Relaxed surfaces of Sr8Sb5Br (I-4)

Miller indices refer to the conventional cell with roughly a = 10.0 Å, c = 10.1 Å. A slab's termination, or an adsorbate's site, needn't be the most stable one. Unless it was free, the lattice is the bulk crystal's, which may come from another functional.

A (100) slab with H added as an adsorbate (4 Br, 1 H, 20 Sb and 32 Sr atoms, net moment 1 μB), relaxed in r2SCAN+rVV10 with the first 30 atoms held:
57
Lattice="9.9127 0 0 0 19.957 0 0 0 25.3127" pbc="T T F"
Sb 0.247 0.036 6.473
Br 4.392 12.19 6.508
Sr 1.139 2.968 7.105
Sr 1.574 13.258 7.181
Sr 3.234 19.188 7.204
Sr 3.744 9.351 7.296
Sb 2.474 6.344 7.773
Sb 2.497 16.107 7.933
Sr 9.335 17.182 7.862
Sr 9.314 6.861 8.343
Sr 5.653 15.631 8.329
Sr 5.613 5.676 8.368
Sb 8.566 13.737 8.748
Sb 6.551 8.763 8.815
Sb 8.436 3.9 8.882
Sb 6.29 18.75 8.863
Sr 9.161 0.676 9.58
Sr 9.161 10.654 9.58
Sr 5.665 1.992 9.694
Sr 5.665 11.971 9.694
Sb 2.483 1.171 10.109
Sb 2.483 11.149 10.109
Sr 1.826 4.313 10.655
Sr 3.244 7.986 10.697
Sr 1.826 14.292 10.655
Sr 3.244 17.965 10.697
Sb 4.956 4.989 11.406
Br 0 7.484 11.406
Sb 4.956 14.968 11.406
Br 0 17.462 11.406
Sr 8.105 14.354 12.022
Sr 6.746 7.953 12.071
Sr 6.719 17.985 12.052
Sr 8.052 4.311 12.19
Sb 7.517 11.12 12.649
Sb 7.441 1.205 12.895
Sr 4.218 1.934 13.068
Sr 0.817 10.773 13.234
Sr 4.324 12.013 13.246
Sr 0.805 0.742 13.317
Sb 1.468 3.953 13.961
Sb 3.494 8.809 13.956
Sb 1.371 13.867 14.004
Sb 3.54 18.749 13.997
Sr 4.295 5.72 14.44
Sr 4.267 15.609 14.482
Sr 0.592 7.037 14.556
Sr 0.539 17.082 14.725
Sb 7.413 16.109 14.84
Sb 7.441 6.237 15.014
Sr 6.45 9.388 15.499
Sr 8.385 13.148 15.541
Sr 6.493 19.091 15.619
Sr 8.715 3.177 15.702
Br 5.476 12.275 16.18
Sb 9.481 0.084 16.335
H 0.576 19.763 17.682

A (100) slab with H added as an adsorbate (4 Br, 1 H, 20 Sb and 32 Sr atoms, net moment 1 μB), relaxed in r2SCAN+rVV10 with the first 30 atoms held:
57
Lattice="9.9127 0 0 0 19.957 0 0 0 25.3127" pbc="T T F"
Sb 0.247 0.036 6.473
Br 4.392 12.19 6.508
Sr 1.139 2.968 7.105
Sr 1.574 13.258 7.181
Sr 3.234 19.188 7.204
Sr 3.744 9.351 7.296
Sb 2.474 6.344 7.773
Sb 2.497 16.107 7.933
Sr 9.335 17.182 7.862
Sr 9.314 6.861 8.343
Sr 5.653 15.631 8.329
Sr 5.613 5.676 8.368
Sb 8.566 13.737 8.748
Sb 6.551 8.763 8.815
Sb 8.436 3.9 8.882
Sb 6.29 18.75 8.863
Sr 9.161 0.676 9.58
Sr 9.161 10.654 9.58
Sr 5.665 1.992 9.694
Sr 5.665 11.971 9.694
Sb 2.483 1.171 10.109
Sb 2.483 11.149 10.109
Sr 1.826 4.313 10.655
Sr 3.244 7.986 10.697
Sr 1.826 14.292 10.655
Sr 3.244 17.965 10.697
Sb 4.956 4.989 11.406
Br 0 7.484 11.406
Sb 4.956 14.968 11.406
Br 0 17.462 11.406
Sr 8.109 14.336 12.02
Sr 6.735 17.954 12.013
Sr 6.747 7.937 12.075
Sr 8.05 4.302 12.2
Sb 7.52 11.11 12.654
Sb 7.412 1.196 12.818
Sr 4.193 1.922 13.067
Sr 0.823 10.757 13.231
Sr 0.753 0.715 13.275
Sr 4.327 12.005 13.252
Sb 1.46 3.934 13.938
Sb 3.499 8.796 13.962
Sb 1.386 13.854 14.008
Sb 3.52 18.766 14.062
Sr 4.295 5.701 14.442
Sr 4.285 15.622 14.498
Sr 0.586 7.011 14.56
Sb 7.438 16.117 14.83
Sr 0.565 17.052 14.767
Sb 7.447 6.191 15.034
Sr 6.455 9.361 15.505
Sr 8.397 13.138 15.539
Sr 6.67 19.142 15.51
Sr 8.784 3.072 15.71
Br 5.49 12.272 16.176
Sb 9.872 0.081 16.511
H 8.191 0.649 16.773

A (100) slab with H added as an adsorbate (4 Br, 1 H, 20 Sb and 32 Sr atoms, net moment 1 μB), relaxed in r2SCAN+rVV10 with the first 30 atoms held:
57
Lattice="9.9127 0 0 0 19.957 0 0 0 25.3127" pbc="T T F"
Sb 0.247 0.036 6.473
Br 4.392 12.19 6.508
Sr 1.139 2.968 7.105
Sr 1.574 13.258 7.181
Sr 3.234 19.188 7.204
Sr 3.744 9.351 7.296
Sb 2.474 6.344 7.773
Sb 2.497 16.107 7.933
Sr 9.335 17.182 7.862
Sr 9.314 6.861 8.343
Sr 5.653 15.631 8.329
Sr 5.613 5.676 8.368
Sb 8.566 13.737 8.748
Sb 6.551 8.763 8.815
Sb 8.436 3.9 8.882
Sb 6.29 18.75 8.863
Sr 9.161 0.676 9.58
Sr 9.161 10.654 9.58
Sr 5.665 1.992 9.694
Sr 5.665 11.971 9.694
Sb 2.483 1.171 10.109
Sb 2.483 11.149 10.109
Sr 1.826 4.313 10.655
Sr 3.244 7.986 10.697
Sr 1.826 14.292 10.655
Sr 3.244 17.965 10.697
Sb 4.956 4.989 11.406
Br 0 7.484 11.406
Sb 4.956 14.968 11.406
Br 0 17.462 11.406
Sr 8.099 14.362 12.022
Sr 6.761 7.939 12.111
Sr 6.718 18.011 12.058
Sr 8.083 4.324 12.225
Sb 7.578 11.109 12.803
Sb 7.402 1.2 12.957
Sr 4.165 1.973 13.058
Sr 0.908 10.742 13.08
Sr 0.774 0.704 13.254
Sr 4.382 12.068 13.334
Sb 1.391 3.849 13.826
Sb 3.512 8.878 13.85
Sb 1.378 13.83 14.048
Sb 3.498 18.757 13.983
Sr 4.21 15.67 14.451
Sr 4.228 5.725 14.633
Sb 7.359 16.104 14.834
Sr 0.493 17.11 14.766
Sr 0.843 6.853 14.86
Sb 7.505 6.316 15.055
Sr 8.361 13.217 15.515
Sr 6.209 9.283 15.555
Sr 6.4 19.095 15.638
Sr 8.759 3.181 15.738
Sb 9.397 0.063 16.216
H 2.601 6.287 16.251
Br 5.601 12.161 16.389

A (100) slab (4 Br, 20 Sb and 32 Sr atoms), relaxed in r2SCAN+rVV10 with the first 30 atoms held:
56
Lattice="9.9127 0 0 0 19.957 0 0 0 25.3127" pbc="T T F"
Sb 0.247 0.036 6.473
Br 4.392 12.19 6.508
Sr 1.139 2.968 7.105
Sr 1.574 13.258 7.181
Sr 3.234 19.188 7.204
Sr 3.744 9.351 7.296
Sb 2.474 6.344 7.773
Sb 2.497 16.107 7.933
Sr 9.335 17.182 7.862
Sr 9.314 6.861 8.343
Sr 5.653 15.631 8.329
Sr 5.613 5.676 8.368
Sb 8.566 13.737 8.748
Sb 6.551 8.763 8.815
Sb 8.436 3.9 8.882
Sb 6.29 18.75 8.863
Sr 9.161 0.676 9.58
Sr 9.161 10.654 9.58
Sr 5.665 1.992 9.694
Sr 5.665 11.971 9.694
Sb 2.483 1.171 10.109
Sb 2.483 11.149 10.109
Sr 1.826 4.313 10.655
Sr 3.244 7.986 10.697
Sr 1.826 14.292 10.655
Sr 3.244 17.965 10.697
Sb 4.956 4.989 11.406
Br 0 7.484 11.406
Sb 4.956 14.968 11.406
Br 0 17.462 11.406
Sr 8.122 14.412 12.038
Sr 6.776 7.92 12.064
Sr 6.731 18.021 12.056
Sr 8.052 4.281 12.208
Sb 7.366 1.236 12.754
Sb 7.553 11.081 12.799
Sr 4.153 1.875 13.035
Sr 0.887 10.825 13.091
Sr 4.356 12.091 13.34
Sr 0.687 0.635 13.426
Sb 1.443 3.904 13.939
Sb 3.374 8.798 13.992
Sb 3.564 18.752 13.981
Sb 1.405 13.839 14.083
Sr 4.279 5.655 14.427
Sr 0.585 6.911 14.461
Sr 4.271 15.704 14.466
Sb 7.429 16.122 14.828
Sb 7.432 6.296 15.049
Sr 0.576 17.183 15.137
Sr 6.197 9.294 15.509
Sr 8.369 13.245 15.538
Sr 6.641 19.206 15.593
Sr 8.753 3.016 15.783
Br 5.59 12.149 16.362
Sb 9.585 0.054 16.477

A (100) slab (4 Br, 20 Sb and 32 Sr atoms), relaxed in HSE06+D4 with the first 30 atoms held:
56
Lattice="9.9127 0 0 0 19.957 0 0 0 25.3127" pbc="T T F"
Sb 0.247 0.036 6.473
Br 4.392 12.19 6.508
Sr 1.139 2.968 7.105
Sr 1.574 13.258 7.181
Sr 3.234 19.188 7.204
Sr 3.744 9.351 7.296
Sb 2.474 6.344 7.773
Sb 2.497 16.107 7.933
Sr 9.335 17.182 7.862
Sr 9.314 6.861 8.343
Sr 5.653 15.631 8.329
Sr 5.613 5.676 8.368
Sb 8.566 13.737 8.748
Sb 6.551 8.763 8.815
Sb 8.436 3.9 8.882
Sb 6.29 18.75 8.863
Sr 9.161 0.676 9.58
Sr 9.161 10.654 9.58
Sr 5.665 1.992 9.694
Sr 5.665 11.971 9.694
Sb 2.483 1.171 10.109
Sb 2.483 11.149 10.109
Sr 1.826 4.313 10.655
Sr 3.244 7.986 10.697
Sr 1.826 14.292 10.655
Sr 3.244 17.965 10.697
Sb 4.956 4.989 11.406
Br 0 7.484 11.406
Sb 4.956 14.968 11.406
Br 0 17.462 11.406
Sr 6.776 7.915 12.046
Sr 8.11 14.402 12.014
Sr 6.728 18.022 12.037
Sr 8.05 4.28 12.19
Sb 7.37 1.238 12.725
Sb 7.559 11.077 12.783
Sr 4.162 1.885 13.027
Sr 0.894 10.832 13.087
Sr 4.37 12.101 13.334
Sr 0.701 0.644 13.378
Sb 1.45 3.91 13.916
Sb 3.574 18.763 13.949
Sb 3.381 8.807 13.967
Sb 1.412 13.846 14.055
Sr 4.283 5.677 14.411
Sr 0.588 6.906 14.44
Sr 4.264 15.726 14.446
Sb 7.42 16.112 14.789
Sb 7.438 6.289 15.006
Sr 0.562 17.179 15.049
Sr 6.216 9.285 15.477
Sr 8.383 13.252 15.513
Sr 6.654 19.193 15.56
Sr 8.76 2.996 15.735
Sb 9.599 0.039 16.41
Br 5.644 12.117 16.378

A (100) slab with H added as an adsorbate (4 Br, 1 H, 20 Sb and 32 Sr atoms, net moment 1 μB), relaxed in HSE06+D4 with the first 30 atoms held:
57
Lattice="9.9127 0 0 0 19.957 0 0 0 25.3127" pbc="T T F"
Sb 0.247 0.036 6.473
Br 4.392 12.19 6.508
Sr 1.139 2.968 7.105
Sr 1.574 13.258 7.181
Sr 3.234 19.188 7.204
Sr 3.744 9.351 7.296
Sb 2.474 6.344 7.773
Sb 2.497 16.107 7.933
Sr 9.335 17.182 7.862
Sr 9.314 6.861 8.343
Sr 5.653 15.631 8.329
Sr 5.613 5.676 8.368
Sb 8.566 13.737 8.748
Sb 6.551 8.763 8.815
Sb 8.436 3.9 8.882
Sb 6.29 18.75 8.863
Sr 9.161 0.676 9.58
Sr 9.161 10.654 9.58
Sr 5.665 1.992 9.694
Sr 5.665 11.971 9.694
Sb 2.483 1.171 10.109
Sb 2.483 11.149 10.109
Sr 1.826 4.313 10.655
Sr 3.244 7.986 10.697
Sr 1.826 14.292 10.655
Sr 3.244 17.965 10.697
Sb 4.956 4.989 11.406
Br 0 7.484 11.406
Sb 4.956 14.968 11.406
Br 0 17.462 11.406
Sr 6.736 7.953 12.033
Sr 8.095 14.337 12.017
Sr 6.725 17.964 12.076
Sr 8.06 4.315 12.188
Sb 7.453 11.125 12.517
Sb 7.489 1.202 12.989
Sr 4.258 1.916 13.081
Sr 4.254 11.984 13.194
Sr 0.862 0.733 13.25
Sr 0.656 10.779 13.474
Sb 1.553 3.915 13.952
Sb 3.475 8.809 13.967
Sb 1.341 13.881 13.975
Sb 3.545 18.739 13.97
Sr 4.379 5.754 14.44
Sr 0.699 6.935 14.44
Sr 4.241 15.595 14.454
Sr 0.493 17.098 14.702
Sb 7.386 16.075 14.829
Sb 7.534 6.312 14.96
Sr 6.676 9.523 15.404
Sr 8.379 13.102 15.542
H 8.931 10.649 15.615
Sr 8.786 3.191 15.69
Sr 6.428 19.018 15.658
Sb 9.408 0.092 16.144
Br 5.459 12.258 16.141

A (001) slab (6 Br, 30 Sb and 48 Sr atoms), relaxed in r2SCAN+rVV10 with the first 38 atoms held:
84
Lattice="9.9127 0 0 0 19.8254 0 0 0 30.3678" pbc="T T F"
Sb 1.297 2.473 12.194
Sb 8.615 7.439 12.194
Sb 1.297 12.386 12.194
Sb 8.615 17.352 12.194
Sr 8.087 4.205 12.689
Sr 1.826 5.708 12.689
Sr 8.087 14.118 12.689
Sr 1.826 15.62 12.689
Sb 4.956 4.956 13.365
Sb 4.956 14.869 13.365
Sr 4.205 1.826 14.041
Sr 5.708 8.087 14.041
Sr 4.205 11.739 14.041
Sr 5.708 17.999 14.041
Sb 7.439 1.297 14.536
Sb 2.473 8.615 14.536
Sb 7.439 11.21 14.536
Sb 2.473 18.528 14.536
Sr 0.709 1.712 15.357
Sr 9.204 8.201 15.357
Sr 0.709 11.625 15.357
Sr 9.204 18.113 15.357
Br 0 4.956 15.86
Br 0 14.869 15.86
Sr 6.668 4.247 16.362
Sr 3.244 5.665 16.362
Sr 6.668 14.16 16.362
Sr 3.244 15.578 16.362
Sb 3.659 2.483 17.184
Sb 6.254 7.43 17.184
Sb 3.659 12.396 17.184
Sb 6.254 17.343 17.184
Sr 6.782 0.751 17.679
Sr 3.13 9.161 17.679
Sr 6.782 10.664 17.679
Sr 3.13 19.074 17.679
Sb 0 0 18.354
Sb 0 9.913 18.354
Sr 6.924 1.321 7.808
Sr 6.924 11.234 7.808
Sb 9.68 0.099 8.455
Sb 9.68 10.012 8.455
Sr 9.381 6.885 9.049
Sr 9.381 16.797 9.049
Sr 0.547 3.179 9.123
Sr 0.547 13.092 9.123
Sb 7.291 4.071 9.35
Sb 7.291 13.984 9.35
Sb 2.554 6.029 9.471
Sb 2.554 15.942 9.471
Br 5.114 0.187 10.245
Br 5.114 10.1 10.245
Sr 5.617 6.746 10.47
Sr 5.617 16.659 10.47
Sr 4.219 3.381 10.563
Sr 4.219 13.294 10.563
Sr 1.83 9.215 11.142
Sr 1.83 19.127 11.142
Sr 8.248 0.648 11.466
Sr 8.248 10.56 11.466
Sr 0.774 3.064 18.989
Sr 9.137 6.85 18.989
Sr 0.774 12.977 18.989
Sr 9.137 16.762 18.989
Sb 7.442 3.813 19.69
Sb 2.467 6.099 19.689
Sb 7.442 13.725 19.69
Sb 2.467 16.012 19.689
Br 4.949 -0.002 20.343
Br 4.949 9.911 20.343
Sr 4.17 3.086 20.413
Sr 5.74 6.829 20.413
Sr 4.17 12.999 20.413
Sr 5.74 16.742 20.413
Sr 8.326 0.991 21.377
Sr 1.585 8.924 21.373
Sr 8.326 10.904 21.377
Sr 1.585 18.837 21.373
Sb 1.461 2.14 22.066
Sb 8.448 7.775 22.065
Sb 1.461 12.052 22.066
Sb 8.448 17.688 22.065
Sr 9.911 4.957 22.182
Sr 9.911 14.87 22.182

A (110) slab (6 Br, 30 Sb and 48 Sr atoms), relaxed in r2SCAN+rVV10 with the first 38 atoms held:
84
Lattice="8.6037 0 0 -2.9693 16.2588 0 0 0 36.428" pbc="T T F"
Sb -0.001 1.436 13.871
Sr 7.473 4.49 13.949
Sb 2.816 9.566 13.871
Sr 1.686 12.619 13.949
Br 4.302 0 14.709
Br -1.485 8.129 14.709
Sb 4.354 4.536 15.548
Sr 1.839 6.603 15.469
Sb -1.433 12.666 15.548
Sr 4.656 14.733 15.469
Sr 6.288 2.03 16.502
Sr 1.844 2.142 16.532
Sr 0.501 10.16 16.502
Sr 4.661 10.272 16.532
Sb -0.042 4.657 17.382
Sb 2.775 12.786 17.382
Sr 5.95 6.68 17.505
Sr 0.163 14.81 17.505
Sb 0 0 18.214
Sb 2.817 8.129 18.214
Sr 3.161 4.695 18.923
Sr 5.978 12.825 18.923
Sb 4.217 1.565 19.046
Sb -1.569 9.694 19.046
Sr 7.444 2.853 19.926
Sr 0.189 7.088 19.896
Sr 1.657 10.982 19.926
Sr 3.006 15.218 19.896
Sb 5.709 5.501 20.88
Sb -0.078 13.63 20.88
Sr 1.762 0.425 20.959
Sr 4.58 8.554 20.959
Br 1.409 4.065 21.719
Br 4.226 12.194 21.719
Sr 4.732 2.539 22.479
Sr -1.055 10.668 22.479
Sb 7.247 0.472 22.557
Sb 1.461 8.601 22.557
Br 1.856 4.096 8.03
Sb 7.008 0.429 8.562
Sr 4.5 2.376 8.588
Sb 1.347 8.634 8.627
Sr -1.096 10.461 8.63
Sr -0.77 6.283 9.477
Sr 3.352 6.354 9.521
Sr 1.907 14.468 9.582
Sr -2.411 14.65 9.62
Sr 0.252 2.576 10.275
Sb 5.699 8.663 10.488
Sr 3.012 10.639 10.539
Sb 2.872 0.542 10.597
Sb 5.735 4.179 11.015
Sb -0.105 12.323 11.054
Sr 6.071 0.687 11.937
Sr 0.241 8.741 11.979
Sb 4.13 13.752 12.04
Sb 1.327 5.656 12.101
Sr 3.076 3.066 12.842
Sr 5.91 11.176 12.841
Sr 4.557 6.897 12.956
Sr -1.213 15.045 13.037
Sr 3.36 6.051 23.437
Sr -2.348 14.232 23.426
Sr -1.111 6.188 23.614
Sr 1.764 14.371 23.561
Sb 2.83 0.608 24.309
Sb 5.677 8.721 24.413
Sr 3.07 10.797 24.447
Sr 0.202 2.583 24.491
Sb 5.54 4.116 25.426
Sb -0.139 12.23 25.359
Sb 4.229 13.719 25.837
Sb 1.318 5.586 25.936
Sr 0.401 8.813 25.921
Sr 6.067 0.562 26.106
Sr 4.144 7.053 26.847
Sr 2.908 2.775 26.944
Sr 5.746 11.072 26.86
Sr -1.46 15.188 26.87
Sb 0.034 1.555 27.812
Sr 7.658 4.439 27.823
Sb 2.903 9.778 27.847
Sr 1.935 12.801 27.814
Br 1.153 15.84 28.379

A (100) slab (4 Br, 20 Sb and 32 Sr atoms), relaxed in RPBE with the first 24 atoms held:
56
Lattice="10.1576 0 0 0 20.4441 0 0 0 25.5576" pbc="T T F"
Sr 9.411 0.731 10.87
Sr 9.411 10.953 10.87
Sr 5.794 2.015 11.02
Sr 5.794 12.237 11.02
Sb 2.549 1.197 11.434
Sb 2.549 11.419 11.434
Sr 1.908 4.38 12.033
Sr 1.908 14.602 12.033
Sr 3.32 8.207 12.064
Sr 3.32 18.429 12.064
Sb 5.079 5.111 12.779
Br 0 7.667 12.779
Sb 5.079 15.333 12.779
Br 0 17.889 12.779
Sr 8.249 4.38 13.525
Sr 6.837 8.207 13.494
Sr 8.249 14.602 13.525
Sr 6.837 18.429 13.494
Sb 7.608 1.197 14.124
Sb 7.608 11.419 14.124
Sr 4.364 2.015 14.537
Sr 4.364 12.237 14.537
Sr 0.746 0.731 14.687
Sr 0.746 10.953 14.687
Br 2.45 11.405 6.522
Sb 0.281 0.021 7.725
Sr 1.35 13.591 8.333
Sr 1.141 3.013 8.393
Sr 3.65 9.469 8.482
Sr 3.287 19.601 8.476
Sb 2.51 6.432 9.125
Sr 9.635 17.621 9.143
Sb 2.589 16.404 9.194
Sr 9.539 6.984 9.645
Sr 5.728 5.869 9.716
Sr 5.81 16.114 9.718
Sb 8.666 14.061 10.032
Sb 6.683 9.039 10.05
Sb 8.596 3.984 10.154
Sb 6.452 19.246 10.172
Sb 1.561 3.984 15.403
Sb 3.706 19.246 15.385
Sb 3.474 9.039 15.507
Sb 1.491 14.061 15.526
Sr 4.43 5.869 15.842
Sr 4.348 16.114 15.84
Sr 0.619 6.984 15.913
Sb 7.647 6.432 16.432
Sb 7.569 16.404 16.364
Sr 0.523 17.621 16.415
Sr 6.508 9.469 17.076
Sr 6.87 19.601 17.081
Sr 9.016 3.013 17.165
Sr 8.808 13.591 17.225
Sb 9.877 0.021 17.833
Br 7.708 11.405 19.036

A (100) slab with H added as an adsorbate (4 Br, 1 H, 20 Sb and 32 Sr atoms, net moment 1 μB), relaxed in RPBE with the first 36 atoms held:
57
Lattice="10.1576 0 0 0 20.4441 0 0 0 25.5576" pbc="T T F"
Br 2.45 11.405 5.272
Sb 0.281 0.021 6.475
Sr 1.141 3.013 7.143
Sr 1.35 13.591 7.083
Sr 3.65 9.469 7.232
Sr 3.287 19.601 7.226
Sb 2.51 6.432 7.875
Sb 2.589 16.404 7.944
Sr 9.635 17.621 7.893
Sr 9.539 6.984 8.395
Sr 5.728 5.869 8.466
Sr 5.81 16.114 8.468
Sb 6.683 9.039 8.8
Sb 8.666 14.061 8.782
Sb 8.596 3.984 8.904
Sb 6.452 19.246 8.922
Sr 9.411 0.731 9.62
Sr 9.411 10.953 9.62
Sr 5.794 2.015 9.77
Sr 5.794 12.237 9.77
Sb 2.549 1.197 10.184
Sb 2.549 11.419 10.184
Sr 1.908 4.38 10.783
Sr 3.32 8.207 10.814
Sr 1.908 14.602 10.783
Sr 3.32 18.429 10.814
Sb 5.079 5.111 11.529
Br 0 7.667 11.529
Sb 5.079 15.333 11.529
Br 0 17.889 11.529
Sr 6.837 8.207 12.244
Sr 6.837 18.429 12.244
Sr 8.249 4.38 12.275
Sr 8.249 14.602 12.275
Sb 7.608 1.197 12.874
Sb 7.608 11.419 12.874
Sr 4.347 1.998 13.232
Sr 4.331 12.219 13.289
Sr 0.816 0.788 13.459
Sr 0.743 10.908 13.538
Sb 3.667 9.041 14.135
Sb 1.586 4.014 14.162
Sb 3.609 19.244 14.168
Sb 1.432 14.145 14.254
Sr 4.435 5.913 14.607
Sr 4.272 16.079 14.564
Sr 0.597 7.177 14.728
Sr 0.421 17.536 14.929
H 9.78 9.414 15.142
Sb 7.485 16.418 15.122
Sb 7.656 6.215 15.173
Sr 7.306 9.467 15.744
Sr 9.021 3.212 15.893
Sr 6.573 19.486 15.888
Sr 8.769 13.601 15.968
Sb 9.587 0.042 16.378
Br 7.601 11.584 17.88

A (100) slab with H added as an adsorbate (4 Br, 1 H, 20 Sb and 32 Sr atoms, net moment 1 μB), relaxed in RPBE with the first 36 atoms held:
57
Lattice="10.1576 0 0 0 20.4441 0 0 0 25.5576" pbc="T T F"
Br 2.45 11.405 5.272
Sb 0.281 0.021 6.475
Sr 1.141 3.013 7.143
Sr 1.35 13.591 7.083
Sr 3.65 9.469 7.232
Sr 3.287 19.601 7.226
Sb 2.51 6.432 7.875
Sb 2.589 16.404 7.944
Sr 9.635 17.621 7.893
Sr 9.539 6.984 8.395
Sr 5.728 5.869 8.466
Sr 5.81 16.114 8.468
Sb 6.683 9.039 8.8
Sb 8.666 14.061 8.782
Sb 8.596 3.984 8.904
Sb 6.452 19.246 8.922
Sr 9.411 0.731 9.62
Sr 9.411 10.953 9.62
Sr 5.794 2.015 9.77
Sr 5.794 12.237 9.77
Sb 2.549 1.197 10.184
Sb 2.549 11.419 10.184
Sr 1.908 4.38 10.783
Sr 3.32 8.207 10.814
Sr 1.908 14.602 10.783
Sr 3.32 18.429 10.814
Sb 5.079 5.111 11.529
Br 0 7.667 11.529
Sb 5.079 15.333 11.529
Br 0 17.889 11.529
Sr 6.837 8.207 12.244
Sr 6.837 18.429 12.244
Sr 8.249 4.38 12.275
Sr 8.249 14.602 12.275
Sb 7.608 1.197 12.874
Sb 7.608 11.419 12.874
Sr 4.337 1.992 13.224
Sr 0.798 0.776 13.479
Sr 0.826 11.109 13.469
Sr 4.552 12.338 13.728
Sb 1.516 4.054 14.171
Sb 3.557 9.058 14.178
Sb 1.326 14.235 14.245
Sb 3.572 19.293 14.186
Sr 4.174 16.141 14.529
Sr 4.387 5.911 14.582
Sr 0.551 7.183 14.765
Sr 0.3 17.478 14.987
Sb 7.597 6.344 15.174
Sb 7.392 16.324 15.169
Sr 6.639 9.594 15.77
Sr 8.396 13.245 15.822
Sr 8.923 3.232 15.87
Sr 6.503 19.397 15.936
H 6.183 12.014 16.032
Sb 9.491 0.063 16.372
Br 9.667 10.308 16.445

A (100) slab with H added as an adsorbate (4 Br, 1 H, 20 Sb and 32 Sr atoms), relaxed in RPBE with the first 36 atoms held:
57
Lattice="10.1576 0 0 0 20.4441 0 0 0 25.5576" pbc="T T F"
Br 2.45 11.405 5.272
Sb 0.281 0.021 6.475
Sr 1.141 3.013 7.143
Sr 1.35 13.591 7.083
Sr 3.65 9.469 7.232
Sr 3.287 19.601 7.226
Sb 2.51 6.432 7.875
Sb 2.589 16.404 7.944
Sr 9.635 17.621 7.893
Sr 9.539 6.984 8.395
Sr 5.728 5.869 8.466
Sr 5.81 16.114 8.468
Sb 6.683 9.039 8.8
Sb 8.666 14.061 8.782
Sb 8.596 3.984 8.904
Sb 6.452 19.246 8.922
Sr 9.411 0.731 9.62
Sr 9.411 10.953 9.62
Sr 5.794 2.015 9.77
Sr 5.794 12.237 9.77
Sb 2.549 1.197 10.184
Sb 2.549 11.419 10.184
Sr 1.908 4.38 10.783
Sr 3.32 8.207 10.814
Sr 1.908 14.602 10.783
Sr 3.32 18.429 10.814
Sb 5.079 5.111 11.529
Br 0 7.667 11.529
Sb 5.079 15.333 11.529
Br 0 17.889 11.529
Sr 6.837 8.207 12.244
Sr 6.837 18.429 12.244
Sr 8.249 4.38 12.275
Sr 8.249 14.602 12.275
Sb 7.608 1.197 12.874
Sb 7.608 11.419 12.874
Sr 4.349 1.965 13.23
Sr 0.799 11.053 13.286
Sr 4.329 12.299 13.255
Sr 0.803 0.78 13.444
Sb 1.517 4.004 14.176
Sb 3.485 9.066 14.233
Sb 3.584 19.236 14.198
Sb 1.424 14.15 14.257
Sr 4.416 5.857 14.599
Sr 4.295 16.087 14.581
Sr 0.604 7.083 14.65
Sr 0.442 17.506 14.892
Sb 7.507 16.43 15.143
Sb 7.632 6.423 15.205
Sr 6.506 9.502 15.809
Sr 8.888 3.243 15.872
Sr 8.718 13.536 15.931
Sr 6.576 19.527 15.861
Sb 9.602 0.086 16.472
Br 7.455 11.537 17.83
H 0.41 20.247 17.879

A (100) slab with H added as an adsorbate (4 Br, 1 H, 20 Sb and 32 Sr atoms), relaxed in RPBE with the first 36 atoms held:
57
Lattice="10.1576 0 0 0 20.4441 0 0 0 25.5576" pbc="T T F"
Br 2.45 11.405 5.272
Sb 0.281 0.021 6.475
Sr 1.141 3.013 7.143
Sr 1.35 13.591 7.083
Sr 3.65 9.469 7.232
Sr 3.287 19.601 7.226
Sb 2.51 6.432 7.875
Sb 2.589 16.404 7.944
Sr 9.635 17.621 7.893
Sr 9.539 6.984 8.395
Sr 5.728 5.869 8.466
Sr 5.81 16.114 8.468
Sb 6.683 9.039 8.8
Sb 8.666 14.061 8.782
Sb 8.596 3.984 8.904
Sb 6.452 19.246 8.922
Sr 9.411 0.731 9.62
Sr 9.411 10.953 9.62
Sr 5.794 2.015 9.77
Sr 5.794 12.237 9.77
Sb 2.549 1.197 10.184
Sb 2.549 11.419 10.184
Sr 1.908 4.38 10.783
Sr 3.32 8.207 10.814
Sr 1.908 14.602 10.783
Sr 3.32 18.429 10.814
Sb 5.079 5.111 11.529
Br 0 7.667 11.529
Sb 5.079 15.333 11.529
Br 0 17.889 11.529
Sr 6.837 8.207 12.244
Sr 6.837 18.429 12.244
Sr 8.249 4.38 12.275
Sr 8.249 14.602 12.275
Sb 7.608 1.197 12.874
Sb 7.608 11.419 12.874
Sr 4.331 1.955 13.23
Sr 0.807 11.049 13.289
Sr 4.334 12.296 13.265
Sr 0.761 0.754 13.448
Sb 1.527 3.99 14.151
Sb 3.5 9.059 14.236
Sb 1.454 14.146 14.269
Sb 3.593 19.257 14.258
Sr 4.43 5.845 14.604
Sr 4.338 16.108 14.604
Sr 0.612 7.062 14.651
Sr 0.496 17.485 14.955
Sb 7.556 16.468 15.133
Sb 7.649 6.389 15.209
Sr 6.845 19.63 15.745
Sr 6.534 9.475 15.821
Sr 8.99 3.15 15.897
Sr 8.745 13.548 15.932
Sb 10.058 0.111 16.762
H 8.352 0.682 17.015
Br 7.592 11.477 17.811
